Relaxed structures: amorphous SiO2/HfO2 with an oxide layer of 50% B and 50% Ga

Each slab has the added oxide between SiO2 below and HfO2 above. Learned potentials melted, quenched and relaxed it. DFT then relaxed only its middle, for up to 12 steps.

A slab (B4Ga4Hf24O108Si24), relaxed in r2SCAN:
164
Lattice="10.5 0 0 0 10.5 0 0 0 29" pbc="T T F"
O 8.038 7.598 5.496
O 9.515 9.741 5.519
O 1.297 8.131 5.582
O 1.598 0.231 5.746
O 1.614 5.299 5.699
O 8.597 4.931 5.882
O 2.584 2.646 5.996
O 6.602 9.758 5.975
Si 8.099 9.102 6.126
Si 0.568 9.525 6.079
Si 1.216 6.733 6.423
O 4.185 0.449 6.457
O 0.085 3.268 6.494
Si 1.607 3.85 6.504
Si 8.619 6.443 6.46
Si 2.69 1.112 6.579
O 10.165 6.702 6.862
Si 9.147 3.828 6.958
O 7.977 2.748 7.124
Si 5.559 10.349 7.115
O 8.351 9.051 7.738
O 0.426 9.484 7.706
O 7.773 6.522 7.833
O 2.138 6.81 7.758
O 6.371 1.012 7.862
O 2.039 4.202 8.022
O 2.243 1.185 8.148
O 9.152 0.88 8.323
Si 7.746 1.691 8.319
O 5.19 9.317 8.347
O 9.245 4.48 8.466
Si 9.56 9.828 8.494
Si 2.451 5.575 8.77
Si 8.066 5.465 9.014
O 4.051 5.562 9.016
O 6.657 4.666 9.093
Si 2.361 0.679 9.73
Si 5.185 4.668 9.727
O 7.469 2.192 9.825
O 4.617 3.131 9.903
Si 4.987 9.649 9.92
O 3.895 0.329 10.029
O 1.393 5.684 9.961
O 9.306 9.43 10.033
O 1.498 9.835 10.059
O 8.974 6.174 10.189
O 6.301 10.359 10.548
Si 0.031 6.094 10.777
O 4.533 8.326 10.761
Si 6.984 1.241 11.041
O 1.962 1.685 11.004
O 0.475 7.578 11.26
O 5.431 4.826 11.366
Si 4.892 3.28 11.533
Si 1.145 9.032 11.454
Si 8.976 9.761 11.597
O 8.32 0.753 11.794
O 10.444 4.958 11.893
O 5.981 2.148 11.974
O 10.487 9.872 12.238
O 3.483 3.373 12.323
Si 3.953 8.175 12.303
O 7.989 8.711 12.292
O 2.522 8.978 12.306
Si 2.412 2.153 12.494
O 3.525 6.664 12.783
O 5.095 8.73 13.29
O 3.304 1.141 13.43
Ga 0.712 4.574 13.419
O 1.175 2.717 13.472
B 3.285 6.085 14.011
Hf 6.984 8.368 13.995
O 7.505 6.475 14.18
O 1.992 5.603 14.314
O 8.547 1.317 14.516
O 5.336 2.652 14.58
O 9.964 5.223 14.614
B 9.151 0.106 14.726
Si 4.025 1.708 14.813
O 0.533 8.2 14.849
O 8.431 9.492 14.848
O 0.11 0.11 14.864
O 4.206 6.015 15.003
B 0.989 9.435 14.992
Si 8.478 5.678 15.169
Hf 7.198 2.511 15.274
O 2.279 9.749 15.296
Ga 1.097 1.808 15.408
O 2.813 2.384 15.662
O 4.694 0.594 15.825
O 7.782 4.322 15.77
O 5.866 8.656 15.825
Hf 0.707 6.513 15.969
O 9.07 6.7 16.279
O 10.116 2.313 16.445
Hf 3.885 9.176 16.361
O 2.584 7.3 16.759
Hf 4.416 5.976 16.994
O 6.885 2.025 17.105
O 0.723 4.843 17.164
O 6.429 6.165 17.156
O 1.057 0.751 17.285
B 10.256 1.222 17.274
Ga 6.428 8.063 17.52
O 4.949 3.99 17.575
O 0.333 7.602 17.774
Hf 4.977 1.427 17.868
O 4.596 7.913 17.917
O 3.541 10.393 17.947
O 9.302 0.561 17.958
Ga 9.072 7.241 18.112
Hf 7.068 4.434 18.361
O 7.884 8.524 18.418
O 6.149 0.092 18.671
O 8.767 5.534 18.735
O 3.266 5.686 18.731
O 8.624 3.062 18.803
Hf 10.412 4.194 18.797
Hf 1.965 7.399 18.894
Hf 2.023 0.721 19.039
Hf 7.797 1.192 19.005
O 3.517 2.214 19.064
O 0.862 2.431 19.517
O 6.111 2.609 19.488
Hf 4.141 4.111 19.49
O 1.431 9.331 19.541
O 5.869 5.411 19.594
O 0.866 5.857 19.632
O 2.344 0.623 21.184
O 7.594 0.623 21.188
O 2.342 4.123 21.186
O 7.594 4.122 21.19
O 2.344 7.623 21.183
O 7.596 7.622 21.188
O 5.066 0.623 21.381
O 10.316 0.623 21.377
O 5.064 4.121 21.38
O 10.314 4.124 21.381
O 5.068 7.622 21.379
O 10.315 7.623 21.38
Hf 0.93 2.374 21.667
Hf 6.182 2.373 21.673
Hf 0.929 5.874 21.667
Hf 6.181 5.871 21.671
Hf 0.931 9.373 21.665
Hf 6.182 9.372 21.67
Hf 3.594 0.621 22.77
Hf 8.847 0.621 22.771
Hf 3.593 4.12 22.771
Hf 8.844 4.122 22.774
Hf 3.595 7.621 22.767
Hf 8.845 7.622 22.773
O 2.299 2.374 23.142
O 7.551 2.375 23.148
O 2.298 5.877 23.141
O 7.549 5.874 23.146
O 2.3 9.376 23.14
O 7.55 9.375 23.145
O 4.741 2.372 23.197
O 9.992 2.371 23.194
O 4.739 5.87 23.193
O 9.991 5.873 23.195
O 4.741 9.371 23.193
O 9.993 9.373 23.193

A slab (B4Ga4Hf24O108Si24), relaxed in r2SCAN:
164
Lattice="10.5 0 0 0 10.5 0 0 0 29" pbc="T T F"
O 3.55 8.438 5.407
O 6.117 7.909 5.469
O 8.722 7.001 5.64
O 0.806 8.001 5.602
O 2.307 5.9 5.849
Si 2.321 7.546 6.029
O 5.354 0.035 6.066
O 6.654 5.325 6.11
Si 4.986 8.916 6.094
Si 7.18 6.887 6.199
O 6.625 2.439 6.471
Si 10.06 7.42 6.506
O 7.717 10.283 6.935
Si 6.469 0.862 6.991
O 0.992 3.598 7.042
Si 6.401 3.985 7.052
Si 1.484 5.181 7.097
O 0.138 6.085 7.267
O 4.889 4.062 7.622
O 2.421 7.739 7.644
O 9.618 8.591 7.558
O 7.299 7.582 7.685
O 4.834 8.659 7.7
Si 8.091 9.01 7.922
O 7.447 4.266 8.251
O 2.571 5.163 8.323
Si 1.266 2.675 8.377
O 0.709 1.144 8.49
Si 3.432 8.661 8.494
O 2.777 10.134 8.487
O 6.251 1.048 8.616
O 2.889 2.609 8.568
Si 3.678 4.028 8.688
Si 1.518 0.074 9.43
O 7.819 9.536 9.416
O 0.679 3.452 9.688
Si 7.547 4.889 9.711
Si 6.86 0.248 9.914
O 8.886 5.755 9.909
O 3.634 8.136 9.976
O 0.617 9.341 10.013
O 6.225 5.738 10.139
O 4.13 4.25 10.221
O 7.682 3.561 10.619
O 5.592 10.185 10.705
O 2.052 0.751 10.787
O 7.742 1.081 10.989
Si 5.019 5.253 11.128
Si 0.577 3.467 11.305
Si 9.416 5.976 11.439
O 9.84 7.517 11.492
Si 0.467 8.662 11.497
Si 8.276 2.455 11.604
Si 3.45 7.885 11.552
O 9.883 2.425 11.711
O 0.161 4.971 11.748
O 4.122 6.432 11.776
O 1.871 7.927 11.906
O 1.916 2.951 12.078
O 4.123 1.258 12.235
Si 2.514 1.43 12.179
Si 5.01 10.394 12.196
O 5.698 4.475 12.368
O 8.126 5.566 12.351
O 4.158 9.035 12.451
O 0.041 9.736 12.642
O 7.765 2.986 13.105
Si 7.141 4.523 13.105
O 6.286 0.067 13.188
O 1.974 0.649 13.483
Si 0.761 10.208 14.04
O 9.393 6.783 14.215
B 6.278 0.646 14.428
O 6.86 5.049 14.611
B 8.447 7.684 14.57
B 6.285 6.336 14.71
O 7.087 7.439 14.726
O 4.943 6.464 14.771
O 8.873 8.951 14.825
O 1.25 8.885 14.867
O 5.108 0.846 15.038
Ga 0.463 7.224 14.983
O 0.011 0.74 15.12
O 7.495 0.954 15.058
O 1.647 5.789 15.084
O 3.69 3.537 15.183
O 9.804 4.063 15.244
Hf 9.008 2.357 15.71
Hf 3.54 5.513 15.779
Ga 8.28 10.026 16.089
B 2.954 2.976 16.156
O 2.8 1.646 16.536
Ga 4.691 1.168 16.727
Hf 0.5 4.696 16.667
O 10.457 6.72 16.851
O 2.403 3.916 17.04
O 8.995 0.856 17.202
O 0.075 2.634 17.162
Hf 0.802 0.66 17.252
O 7.927 3.171 17.265
O 4.883 5.503 17.334
O 2.613 6.561 17.427
O 10.309 9.391 17.416
O 7.566 9.252 17.55
O 5.092 2.703 17.725
O 2.264 9.712 17.727
O 7.427 6.215 17.843
O 5.055 10.393 17.916
Hf 1.184 7.965 17.993
Hf 6.427 4.355 18.06
Ga 6.633 7.867 18.223
O 10.188 4.673 18.573
Hf 9.164 2.553 18.922
O 4.984 7.89 18.92
O 0.04 0.925 19.143
Hf 3.829 6.171 19.068
Hf 3.732 9.694 19.105
Hf 9.021 9.815 19.054
Hf 3.683 2.982 19.2
Hf 9.056 6.206 19.151
O 10.296 7.808 19.391
O 7.949 1.023 19.602
O 2.962 1.097 19.561
O 7.862 4.35 19.605
O 2.537 4.544 19.605
O 5.109 4.475 19.592
O 2.561 7.906 19.612
O 7.82 8.041 19.674
O 3.798 9.734 21.248
O 3.794 2.745 21.254
O 9.043 2.742 21.252
O 3.795 6.234 21.253
O 9.044 6.239 21.252
O 9.05 9.736 21.252
O 1.264 2.737 21.443
O 6.515 2.739 21.446
O 1.266 6.236 21.443
O 6.516 6.237 21.449
O 6.521 9.735 21.441
O 1.27 9.737 21.451
Hf 2.381 0.989 21.733
Hf 7.633 0.989 21.729
Hf 2.385 4.488 21.735
Hf 7.634 4.488 21.735
Hf 2.385 7.986 21.73
Hf 7.636 7.986 21.734
Hf 5.047 2.737 22.839
Hf 10.296 2.737 22.837
Hf 5.047 6.235 22.84
Hf 10.298 6.236 22.838
Hf 5.05 9.735 22.832
Hf 10.297 9.736 22.84
O 3.75 0.989 23.204
O 8.998 0.991 23.205
O 3.751 4.494 23.213
O 9.002 4.494 23.21
O 3.754 7.987 23.203
O 9.004 7.989 23.209
O 0.941 0.989 23.262
O 6.191 0.984 23.254
O 0.945 4.485 23.261
O 6.195 4.484 23.264
O 0.946 7.984 23.26
O 6.196 7.989 23.261

A slab (B4Ga4Hf24O108Si24), relaxed in r2SCAN:
164
Lattice="10.5 0 0 0 10.5 0 0 0 29" pbc="T T F"
O 10.174 3.996 5.482
O 0.719 6.55 5.55
O 10.313 9.225 5.643
O 7.575 3.194 5.784
O 9.475 1.37 5.873
O 2.319 4.42 5.86
O 6.128 1.006 5.96
O 4.923 3.544 6.135
Si 0.816 5 6.114
Si 9.132 2.937 6.19
Si 0.765 8.012 6.253
O 2.261 8.677 6.314
O 4.152 6.164 6.403
Si 10.264 0.127 6.527
Si 6.217 2.586 6.461
O 5.412 8.695 6.537
Si 3.755 4.588 6.633
O 3.888 0.28 6.713
O 1.303 0.606 6.743
Si 5.433 10.312 6.854
Si 2.505 10.096 7.116
Si 4.936 7.294 7.279
O 0.504 5.069 7.712
O 6.242 6.45 7.726
O 9.269 3.171 7.795
O 0.287 7.834 7.798
O 9.679 10.195 7.99
O 6.409 2.52 8.086
O 8.171 8.088 8.147
O 3.454 4.271 8.197
O 6.099 10.469 8.337
Si 9.619 8.668 8.548
Si 9.75 4.507 8.58
O 4.032 7.667 8.583
O 8.523 5.543 8.706
Si 7.463 6.754 8.719
O 2.544 9.824 8.708
Si 6.594 1.3 9.147
Si 3.459 8.753 9.61
Si 3.417 3.82 9.69
O 8.032 1.118 9.87
O 3.109 2.222 9.888
O 10.246 4.127 10.07
O 4.902 4.266 10.101
O 9.893 8.455 10.144
O 6.844 7.12 10.204
O 5.68 1.853 10.397
O 2.289 4.609 10.534
O 4.846 8.903 10.518
O 2.423 8.317 10.757
B 2.356 1.628 10.883
Si 5.741 3.329 11.095
Si 0.945 3.912 11.13
Si 5.697 7.686 11.228
O 2.638 0.374 11.326
O 7.198 3.99 11.282
O 1.325 2.348 11.424
Si 8.352 1.092 11.477
Si 9.87 8.864 11.714
O 4.837 6.39 11.796
O 8.98 10.179 11.8
Si 2.328 9.406 11.98
O 9.288 2.284 12.065
O 7.004 1.197 12.392
O 0.778 9.249 12.408
O 4.941 3.649 12.514
O 0.605 4.666 12.521
O 6.288 8.355 12.603
Ga 8.186 3.545 12.681
O 9.201 7.78 12.735
Si 4.603 5.21 12.907
O 3.347 9.077 13.166
O 3.083 5.283 13.418
Si 1.541 4.992 13.832
Ga 6.867 0.216 13.876
O 5.653 5.626 14.121
Ga 6.002 7.501 14.159
O 8.197 4.18 14.343
Si 8.824 8.122 14.295
O 0.901 6.274 14.542
O 8.043 9.498 14.507
O 2.759 0.791 14.818
O 1.466 3.726 14.81
O 7.712 7.015 14.847
O 5.425 0.077 15.036
O 7.468 1.666 15.012
B 0.881 7.548 15.051
Hf 3.49 9.487 15.113
O 10.124 8.096 15.23
O 1.958 8.239 15.423
Ga 7.144 5.34 15.479
O 4.993 7.996 15.564
Hf 1.846 2.078 15.847
Hf 8.738 2.865 15.935
O 10.344 1.759 16.058
Hf 6.328 1.041 16.616
O 5.492 2.756 16.834
O 8.239 4.651 16.908
O 5.974 5.736 16.951
O 2.923 2.992 17.296
O 3.609 9.284 17.304
O 8.14 1.704 17.433
O 1.665 0.705 17.472
O 3.522 6.076 17.544
Hf 4.87 7.68 17.59
Hf 4.589 4.249 17.764
O 6.334 9.907 17.83
O 9.608 9.288 17.879
Hf 10.059 0.884 18.091
O 0.192 2.895 18.547
O 0.59 5.207 18.487
B 10.132 8.254 18.649
B 10.251 4.19 18.795
Hf 7.394 5.525 18.751
O 6.559 7.464 18.781
O 0.97 7.991 18.754
Hf 2.405 9.684 18.927
Hf 2.197 2.223 19.081
Hf 2.215 6.138 19.072
Hf 7.722 9.287 19.056
O 5.954 4.383 19.196
O 3.219 4.224 19.446
O 9.047 4.401 19.418
O 9.128 7.628 19.388
O 3.546 7.802 19.436
O 8.705 0.475 19.544
O 3.57 0.761 19.472
O 0.901 0.58 19.634
O 2.375 2.438 21.142
O 7.626 2.44 21.147
O 2.367 5.924 21.145
O 7.617 5.924 21.147
O 2.374 9.428 21.144
O 7.626 9.428 21.145
O 4.9 2.433 21.339
O 10.149 2.43 21.337
O 4.893 5.932 21.346
O 10.143 5.926 21.341
O 4.896 9.429 21.34
O 10.15 9.425 21.333
Hf 3.785 0.683 21.628
Hf 9.036 0.677 21.627
Hf 3.779 4.181 21.632
Hf 9.026 4.177 21.632
Hf 3.779 7.68 21.632
Hf 9.031 7.676 21.629
Hf 1.117 2.429 22.724
Hf 6.368 2.433 22.729
Hf 1.112 5.925 22.729
Hf 6.363 5.93 22.732
Hf 1.116 9.425 22.724
Hf 6.366 9.43 22.726
O 2.408 0.681 23.093
O 7.659 0.682 23.093
O 2.403 4.178 23.103
O 7.653 4.181 23.108
O 2.404 7.678 23.099
O 7.656 7.678 23.098
O 5.219 0.681 23.155
O 10.469 0.675 23.152
O 5.212 4.181 23.161
O 10.462 4.176 23.158
O 5.215 7.684 23.162
O 10.465 7.678 23.157

A slab (B4Ga4Hf24O108Si24), relaxed in r2SCAN:
164
Lattice="10.5 0 0 0 10.5 0 0 0 29" pbc="T T F"
O 3.506 0.895 5.361
O 6.03 0.002 5.488
O 0.724 1.404 5.511
O 8.492 1.073 5.589
O 3.828 8.836 5.8
Si 4.524 10.298 6.024
Si 2.151 1.126 6.244
Si 7.138 0.727 6.434
Si 9.848 1.529 6.368
O 7.426 4.479 6.417
O 1.508 7.546 6.361
O 4.62 3.964 6.473
O 1.972 4.996 6.57
O 9.909 5.659 6.651
O 9.697 3.078 6.775
Si 2.565 8.672 6.844
O 6.497 2.115 7.004
Si 0.924 6.165 7.035
O 1.912 10.171 6.966
O 2.488 2.455 7.14
Si 6.124 3.7 7.076
Si 3.104 3.962 7.14
Si 8.919 4.444 7.123
O 7.571 10.186 7.617
O 4.598 0.019 7.662
O 9.974 0.565 7.681
O 3.237 8.404 8.318
Si 8.942 10.105 8.499
O 6.092 4.233 8.619
O 3.309 4.565 8.605
O 0.801 6.593 8.604
O 8.658 4.427 8.741
O 9.435 8.549 8.734
Si 4.135 9.627 8.947
O 5.536 8.898 9.325
Si 7.351 3.906 9.616
O 8.763 0.249 9.958
O 7.377 2.361 10.175
Si 3.148 4.672 10.162
Si 0.832 6.379 10.186
Si 9.182 8.033 10.311
O 3.653 10.338 10.349
O 1.599 5.014 10.542
O 9.755 6.525 10.556
O 7.623 8.036 10.64
O 3.527 3.2 10.664
Si 6.257 8.868 10.748
O 4.176 5.765 10.775
O 7.074 4.769 10.942
Si 7.771 0.99 11.001
O 1.591 7.562 11.014
O 6.54 10.41 11.234
O 9.963 8.948 11.412
O 5.287 7.998 11.702
Si 3.337 10.484 11.976
Si 4.643 6.596 12.088
Si 0.912 8.625 12.055
O 1.841 9.923 12.141
Si 3.745 2.998 12.241
O 8.422 1.264 12.438
Si 6.474 4.414 12.396
O 3.278 1.506 12.516
O 5.331 3.252 12.529
O 5.795 5.783 12.915
O 2.723 4.04 12.962
O 3.337 6.674 13.057
O 4.354 9.814 13.056
O 7.739 3.889 13.243
O 0.697 8.091 13.552
Si 2.743 5.383 13.871
Ga 8.665 1.159 14.213
B 8.228 3.904 14.494
O 1.304 5.777 14.52
Ga 5.139 10.391 14.532
O 3.87 4.971 14.921
Si 0.864 7.319 14.949
O 9.88 0.125 15.022
O 7.103 0.283 14.994
O 8.769 2.812 15.101
O 4.55 1.454 15.217
O 8.07 5.076 15.232
O 2.536 0.269 15.582
B 3.224 1.466 15.557
O 9.988 7.534 15.809
O 2.129 7.863 15.843
O 5.86 9.106 15.9
Ga 0.792 0.314 16.021
O 2.581 2.606 15.972
B 6.965 9.927 16.055
Ga 4.635 5.363 16.375
B 7.604 4.826 16.457
O 6.275 4.538 16.716
O 7.584 9.815 17.313
O 4.389 6.862 17.414
O 0.528 1.577 17.511
O 0.722 9.515 17.526
O 8.389 4.655 17.567
O 7.653 7.171 17.684
Hf 9.569 7.993 17.705
O 7.637 2.025 17.809
O 0.707 4.132 17.83
O 4.038 4.246 17.779
Hf 2.458 8.133 17.767
O 4.19 1.722 17.874
Hf 2.357 2.871 17.91
O 0.756 6.965 17.911
O 4.14 9.368 17.918
Hf 5.917 8.233 17.968
Hf 5.801 2.832 18.127
Hf 9.504 2.917 18.065
Hf 0.631 0.207 19.239
Hf 7.7 0.382 19.229
Hf 4.071 0.295 19.297
Hf 0.755 5.53 19.288
Hf 4.191 5.579 19.339
Hf 7.749 5.716 19.282
O 2.291 1.419 19.395
O 2.604 6.722 19.365
O 9.456 1.462 19.516
O 5.911 6.71 19.463
O 9.447 6.692 19.456
O 9.366 9.411 19.492
O 5.928 1.38 19.581
O 6.011 4.139 19.644
O 6.115 9.38 19.634
O 9.421 4.13 19.734
O 2.467 4.172 19.746
O 2.307 9.401 19.684
O 0.695 0.028 21.368
O 4.19 0.026 21.372
O 7.694 0.027 21.373
O 0.696 5.277 21.364
O 4.181 5.278 21.364
O 7.686 5.277 21.36
O 0.696 2.751 21.566
O 4.193 2.75 21.564
O 7.697 2.752 21.562
O 0.69 8.002 21.559
O 4.189 8.002 21.565
O 7.691 8.001 21.556
Hf 5.943 3.867 21.846
Hf 9.447 3.866 21.849
Hf 2.444 3.868 21.852
Hf 2.439 9.119 21.852
Hf 5.941 9.119 21.856
Hf 9.441 9.119 21.852
Hf 0.689 6.533 22.949
Hf 4.187 6.529 22.949
Hf 7.688 6.531 22.945
Hf 0.696 1.28 22.956
Hf 4.195 1.281 22.955
Hf 7.696 1.284 22.955
O 2.44 5.239 23.326
O 5.936 5.238 23.315
O 9.44 5.24 23.316
O 2.442 10.488 23.327
O 5.944 10.489 23.329
O 9.449 10.488 23.325
O 2.446 2.43 23.383
O 5.947 2.431 23.375
O 9.445 2.431 23.382
O 2.436 7.681 23.379
O 5.941 7.678 23.377
O 9.437 7.681 23.376

A slab (B4Ga4Hf24O108Si24), relaxed in r2SCAN:
164
Lattice="10.5 0 0 0 10.5 0 0 0 29" pbc="T T F"
O 4.682 3.587 5.466
O 5.248 6.187 5.544
O 3.889 1.062 5.55
O 7.399 4.626 5.578
O 4.439 8.883 5.64
O 2.062 2.992 5.903
O 0.279 1.008 5.983
Si 5.783 4.693 5.962
Si 3.622 2.554 6.189
O 9.86 3.636 6.154
O 8.658 9.953 6.239
O 9.553 6.292 6.312
Si 5.192 7.603 6.338
Si 4.602 10.347 6.348
O 6.201 0.14 6.515
Si 0.587 2.57 6.475
Si 8.778 4.847 6.479
O 6.732 8.081 6.615
O 0.325 8.695 6.75
Si 10.162 10.208 6.78
Si 7.301 9.563 7.018
Si 10.303 7.266 7.404
O 5.727 4.439 7.554
O 4.367 7.405 7.709
O 3.867 2.398 7.809
O 4.069 10.345 7.893
O 8.222 4.952 8.025
O 1.017 6.368 8.02
O 0.714 2.523 8.091
O 10.142 0.188 8.334
O 9.318 7.638 8.648
O 7.586 9.566 8.62
Si 6.739 4.906 8.712
Si 4.22 1.172 8.835
Si 10.347 1.604 9.102
O 8.884 2.318 9.165
O 6.073 6.271 9.191
Si 4.479 6.776 9.182
O 3.26 5.744 9.355
Si 8.098 8.285 9.42
O 5.692 1.267 9.483
Si 1.647 6.009 9.485
O 6.703 3.8 9.841
O 3.19 1.004 10.049
O 0.876 4.766 10.189
Si 8.033 3.037 10.348
O 1.45 7.329 10.374
O 4.728 7.838 10.423
O 0.423 1.555 10.585
O 7.462 7.827 10.764
O 8.863 4.285 10.955
Si 6.125 1.002 11.06
O 6.212 9.907 11.208
O 7.49 1.83 11.252
Si 10.327 4.715 11.478
Si 5.92 8.349 11.453
Si 3.358 1.131 11.676
O 4.898 1.474 12.002
Si 1.117 7.269 11.978
Si 0.857 2.1 12.073
O 2.436 2.374 12.111
O 10.379 6.19 12.116
O 0.604 8.756 12.287
O 2.726 10.312 12.353
O 0.181 3.487 12.461
O 2.445 6.785 12.732
O 0.436 0.836 13.025
O 5.736 7.911 12.961
Si 1.322 9.914 13.15
O 7.66 0.988 13.604
B 2.641 6.054 13.935
O 3.865 5.675 14.311
Ga 9.26 0.809 14.388
O 9.528 9.53 14.43
O 5.96 10.057 14.368
Si 5.514 8.534 14.545
B 6.733 0.683 14.585
O 1.512 5.696 14.59
O 1.742 9.406 14.586
O 3.912 8.6 14.847
O 6.762 4.497 15.042
O 9.842 4.966 15.019
B 0.292 5.904 15.162
B 3.006 9.575 15.201
O 3.605 2.917 15.355
O 10.073 1.918 15.479
Hf 4.884 4.412 15.528
O 6.614 1.431 15.681
O 6.277 7.675 15.665
Ga 8.346 4.448 15.873
O 0.116 7.08 15.907
O 3.149 0.102 16.013
Ga 9.964 8.894 16.012
Hf 3.511 1.836 16.979
O 0.416 10.067 17.144
O 5.294 3.146 17.221
O 8.391 3.087 17.194
O 4.787 5.602 17.244
O 8.778 8.202 17.324
Hf 10.138 1.637 17.421
O 8.322 5.663 17.4
O 8.418 0.448 17.505
O 1.586 2.222 17.576
Hf 6.602 7.032 17.59
O 5.046 0.588 17.689
Hf 6.772 1.668 17.69
O 1.537 5.368 17.652
Ga 3.219 6.646 18.002
Hf 10.445 6.847 18.021
O 1.819 7.856 18.102
O 4.598 7.94 18.073
O 6.838 8.433 18.948
O 3.426 3.006 18.95
O 10.164 3.109 18.964
Hf 1.579 3.888 18.974
Hf 5.042 4.243 18.987
Hf 8.437 4.267 18.99
Hf 1.315 9.625 18.967
Hf 5.052 9.649 19.033
Hf 8.56 9.553 18.971
O 6.777 3.087 19.263
O 6.633 5.683 19.345
O 10.22 8.329 19.385
O 3.149 10.42 19.4
O 6.794 0.356 19.485
O 10.241 0.423 19.46
O 3.343 5.559 19.507
O 10.076 5.579 19.495
O 1.466 4.399 21.12
O 4.965 4.399 21.12
O 8.46 4.401 21.123
O 1.476 9.649 21.116
O 4.977 9.649 21.121
O 8.471 9.651 21.117
O 1.469 1.678 21.31
O 4.97 1.677 21.317
O 8.469 1.681 21.314
O 1.47 6.928 21.314
O 4.972 6.928 21.316
O 8.471 6.928 21.315
Hf 3.219 0.564 21.6
Hf 6.72 0.564 21.603
Hf 10.219 0.566 21.596
Hf 3.22 5.815 21.601
Hf 6.719 5.813 21.604
Hf 10.219 5.815 21.603
Hf 1.466 3.15 22.703
Hf 4.966 3.152 22.706
Hf 8.466 3.151 22.707
Hf 1.473 8.402 22.702
Hf 4.974 8.402 22.707
Hf 8.473 8.402 22.704
O 3.214 2.007 23.126
O 6.718 2.004 23.131
O 10.218 2.003 23.127
O 3.215 4.449 23.078
O 6.71 4.446 23.081
O 10.212 4.446 23.077
O 3.221 7.258 23.126
O 6.724 7.254 23.132
O 10.223 7.256 23.13
O 3.224 9.7 23.078
O 6.725 9.698 23.079
O 10.222 9.697 23.069

A slab (B4Ga4Hf24O108Si24), relaxed in r2SCAN:
164
Lattice="10.5 0 0 0 10.5 0 0 0 29" pbc="T T F"
O 6.337 0.711 5.544
O 6.951 3.549 5.474
O 4.456 2.57 5.845
O 8.089 6.135 5.8
O 9.718 8.455 5.857
Si 6.037 2.273 5.986
O 7.079 8.586 6.027
O 1.895 8.942 6.009
O 0.237 0.528 6.151
Si 7.242 4.876 6.447
Si 8.378 7.651 6.392
O 2.039 2.406 6.482
O 3.613 6.975 6.536
Si 0.393 9.435 6.45
O 4.548 9.423 6.516
Si 6.135 9.835 6.466
O 5.799 5.492 6.84
Si 3.227 8.515 6.864
O 9.952 2.892 6.973
Si 0.662 1.818 7.058
Si 3.451 2.865 7.101
O 3.433 4.455 7.383
Si 4.321 5.8 7.407
O 6.229 2.314 7.584
O 8.01 4.345 7.791
O 8.595 7.397 7.98
O 6.647 10.227 7.963
O 0.296 9.447 8.063
Si 8.977 3.139 8.255
O 2.76 8.645 8.438
O 3.767 2.085 8.518
Si 6.831 1.205 8.584
O 0.946 1.65 8.668
O 8.358 1.677 8.686
O 4.397 6.359 8.903
Si 1.286 8.733 9.125
O 0.512 7.299 9.302
Si 9.365 7.3 9.373
O 9.834 3.456 9.586
Si 4.673 2.169 9.824
O 5.268 3.68 9.795
O 5.946 1.19 9.92
Si 0.308 2.234 10.074
O 8.919 5.962 10.158
O 8.761 8.573 10.181
Si 4.873 7.027 10.331
O 6.009 8.202 10.31
O 1.337 9.424 10.626
O 10.129 1.069 10.926
O 1.395 3.016 11.014
O 3.758 1.885 11.121
O 3.529 7.439 11.149
Si 7.418 8.507 11.14
Si 5.197 4.373 11.243
O 5.675 5.877 11.17
O 3.6 4.438 11.612
Si 2.797 3.017 11.758
Si 8.763 5.998 11.772
O 7.398 9.932 11.857
Ga 8.829 0.51 12.109
O 7.749 7.228 12.111
O 5.991 3.39 12.235
Si 1.077 9.851 12.196
O 8.239 4.601 12.37
O 10.246 6.252 12.401
Ga 2.333 7.083 12.398
O 1.919 0.589 12.816
O 8.238 1.983 12.949
Si 7.44 3.331 12.983
O 10.121 9.932 12.976
O 1.582 8.555 13.133
O 2.792 2.974 13.39
O 2.054 5.731 13.53
Ga 10.325 6.173 14.199
O 7.025 3.643 14.536
O 5.119 5.09 14.498
O 9.166 7.784 14.461
Hf 2.321 1.402 14.595
O 6.82 8.39 14.622
Hf 3.214 4.68 14.667
B 8.113 8.622 14.749
B 6.416 4.832 14.778
Hf 0.16 9.057 15.118
O 3.731 0.278 15.225
O 9.476 4.932 15.201
O 0.506 0.794 15.387
O 7.212 5.813 15.355
O 0.835 7.109 15.385
O 8.592 9.777 15.395
O 4.375 8.143 15.655
O 2.527 3.14 15.833
B 8.428 5.279 15.955
Ga 6.048 7.519 16.008
O 2.024 9.082 16.233
Si 3.615 9.456 16.184
O 3.096 5.853 16.319
B 10.416 1.399 16.483
O 9.12 1.381 16.858
Hf 7.524 0.037 17.079
O 10.287 8.555 17.214
O 6.251 1.459 17.273
O 8.369 5.194 17.304
O 5.626 5.996 17.296
Hf 1.491 7.219 17.322
O 0.686 1.998 17.441
O 6.592 8.702 17.449
O 0.909 5.245 17.575
Si 4.036 5.926 17.667
O 4.074 9.843 17.685
Hf 2.193 3.419 17.909
O 3.461 7.314 18.324
O 3.371 1.98 18.457
O 3.702 4.615 18.486
O 8.508 10.431 18.825
Hf 5.214 1.837 18.935
Hf 6.996 5.387 18.88
Hf 9.836 1.713 19.049
Hf 10.011 5.152 19.008
Hf 5.081 8.727 18.97
Hf 9.724 8.747 19.132
O 8.842 3.522 19.166
O 8.642 6.684 19.276
O 0.718 7.197 19.319
O 0.874 3.432 19.514
O 6.147 3.586 19.45
O 0.441 10.441 19.514
O 6.029 7 19.573
O 5.877 10.487 19.558
O 4.799 1.754 21.16
O 10.051 1.754 21.154
O 4.8 5.253 21.161
O 10.051 5.255 21.155
O 4.801 8.753 21.16
O 10.052 8.753 21.156
O 2.078 1.749 21.356
O 7.326 1.749 21.356
O 2.078 5.249 21.354
O 7.327 5.25 21.355
O 2.079 8.749 21.352
O 7.329 8.748 21.356
Hf 0.966 3.499 21.639
Hf 6.214 3.499 21.644
Hf 0.966 6.999 21.638
Hf 6.215 6.999 21.644
Hf 0.966 10.499 21.639
Hf 6.215 10.498 21.645
Hf 3.551 1.748 22.745
Hf 8.803 1.748 22.74
Hf 3.55 5.248 22.744
Hf 8.802 5.249 22.741
Hf 3.55 8.747 22.743
Hf 8.803 8.747 22.742
O 4.846 0.001 23.117
O 10.098 0.003 23.112
O 4.847 3.501 23.118
O 10.098 3.5 23.111
O 4.846 7.002 23.118
O 10.099 7.001 23.113
O 2.405 3.5 23.166
O 7.658 3.499 23.166
O 2.405 6.998 23.166
O 7.657 6.998 23.169
O 2.406 10.498 23.167
O 7.658 10.498 23.168
